Relaxed point defects in GeZr2Al5 (Cmmm)

Each is one defect in a periodic cell, named by the atoms that it adds and removes. Nearby atoms may have rearranged, and its site needn't be the most stable one. Unless it was free, the lattice is the bulk crystal's, which may come from another functional.

One Zr vacancy (Al30Ge6Zr11), relaxed in r2SCAN:
47
Lattice="4.5355 8.2923 0 -9.0711 0 5.5314 18.1421 0 0" pbc="T T T"
Zr 4.536 0 0
Zr 13.607 0 0
Ge 4.528 2.761 0.006
Zr 9.071 2.753 0.006
Zr 13.606 5.539 0.006
Ge 18.149 5.532 0.006
Ge 0 0 0.13
Al 2.241 1.393 1.369
Al 6.799 1.378 1.406
Al 11.341 1.38 1.407
Al 15.897 1.399 1.368
Al 2.268 4.146 1.405
Al 6.796 4.137 1.397
Al 11.339 4.146 1.39
Al 15.882 4.155 1.397
Al 2.294 6.899 1.369
Al 6.78 6.894 1.368
Al 11.337 6.912 1.407
Al 15.878 6.914 1.406
Al 4.367 0.014 2.766
Zr 9.071 0 2.766
Al -0.009 2.58 2.766
Zr 4.519 2.798 2.766
Al 9.081 2.755 2.766
Zr 13.627 2.76 2.766
Zr 0.017 5.494 2.766
Zr 9.051 5.532 2.766
Al 13.597 5.537 2.766
Al 4.545 5.712 2.766
Al 0.169 8.278 2.766
Al 6.799 1.378 4.125
Al 11.341 1.38 4.124
Al 2.268 4.146 4.127
Al 6.796 4.137 4.134
Al 11.339 4.146 4.142
Al -2.261 4.155 4.134
Al -2.264 6.914 4.125
Al 11.337 6.912 4.124
Al -2.245 1.399 4.163
Al 2.241 1.393 4.162
Al 2.294 6.899 4.162
Al 6.78 6.894 4.163
Ge 0 0 5.401
Ge 4.528 2.761 5.526
Zr 9.071 2.753 5.525
Zr -4.536 5.539 5.525
Ge 0.007 5.532 5.526

One Al vacancy (Al29Ge6Zr12), relaxed in r2SCAN:
47
Lattice="4.5355 8.2923 0 -9.0711 0 5.5314 18.1421 0 0" pbc="T T T"
Ge 0.365 0.04 0.049
Ge 9.096 0.011 0.008
Ge 4.171 2.724 0.049
Ge 13.581 2.753 0.008
Ge 9.045 5.528 0.005
Ge 18.168 5.528 0.005
Al 6.796 1.386 1.386
Al 11.339 1.382 1.368
Al 15.881 1.378 1.386
Al 2.252 4.113 1.42
Al 11.336 4.145 1.396
Al 15.878 4.145 1.39
Al 6.774 4.158 1.381
Al 2.297 6.899 1.381
Al 6.819 6.944 1.42
Al 11.335 6.912 1.39
Al 15.877 6.911 1.396
Al -4.502 0.007 2.761
Al 4.467 0.005 2.759
Al 0.068 2.759 2.759
Zr 4.549 2.769 2.779
Al 9.038 2.757 2.761
Zr 13.612 2.773 2.776
Zr 0.003 5.529 2.772
Al 4.536 5.528 2.755
Zr 9.068 5.527 2.772
Al 13.607 5.528 2.77
Zr 4.522 8.288 2.779
Zr 13.602 8.283 2.776
Al 2.268 1.382 4.04
Al -2.282 1.389 4.148
Al 6.817 1.375 4.148
Al 11.339 1.382 4.1
Al -2.279 4.139 4.143
Al 2.272 4.125 4.132
Al 11.321 4.148 4.143
Al 6.799 4.151 4.14
Al -2.25 6.909 4.143
Al 2.272 6.905 4.14
Al 6.799 6.931 4.132
Al 11.35 6.917 4.143
Zr -0.008 2.772 5.526
Zr 9.057 2.774 5.524
Zr -4.536 5.528 5.523
Zr 4.536 5.528 5.531
Zr 0.014 8.282 5.524
Zr 9.08 8.284 5.526

One Ge vacancy (Al30Ge5Zr12), relaxed in r2SCAN:
47
Lattice="4.5355 8.2923 0 -9.0711 0 5.5314 18.1421 0 0" pbc="T T T"
Ge 9.071 0 0
Zr 13.63 0.006 0
Ge 4.501 2.742 0
Zr 9.073 2.758 0
Ge 13.648 2.76 0
Zr 18.142 2.838 0
Zr 4.535 5.454 0
Ge 9.029 5.532 0
Zr 13.604 5.535 0
Ge 18.176 5.551 0
Zr 9.048 8.287 0
Al 2.205 1.371 1.385
Al 6.796 1.386 1.395
Al 11.345 1.386 1.393
Al 15.938 1.374 1.382
Al 2.268 4.146 1.401
Al 6.798 4.143 1.393
Al 11.339 4.146 1.389
Al 15.88 4.15 1.393
Al 2.33 6.921 1.385
Al 6.74 6.918 1.382
Al 11.332 6.906 1.393
Al 15.882 6.907 1.395
Zr 9.071 0 2.694
Al 0 2.741 2.738
Al 4.535 5.551 2.738
Al -4.536 0 2.766
Zr 0 0 2.837
Al 4.536 0 2.766
Al 9.071 2.741 2.793
Zr 4.536 2.773 2.773
Zr 13.607 2.773 2.758
Zr -0.001 5.519 2.773
Zr 9.07 5.519 2.758
Al 13.606 5.551 2.793
Al -2.275 1.386 4.137
Al 2.274 1.386 4.138
Al 6.867 1.374 4.149
Al 11.276 1.371 4.147
Al -2.273 4.143 4.138
Al 2.268 4.146 4.143
Al 6.809 4.15 4.138
Al 11.339 4.146 4.13
Al -2.331 6.918 4.149
Al 2.261 6.906 4.138
Al 6.811 6.907 4.137
Al 11.401 6.921 4.147
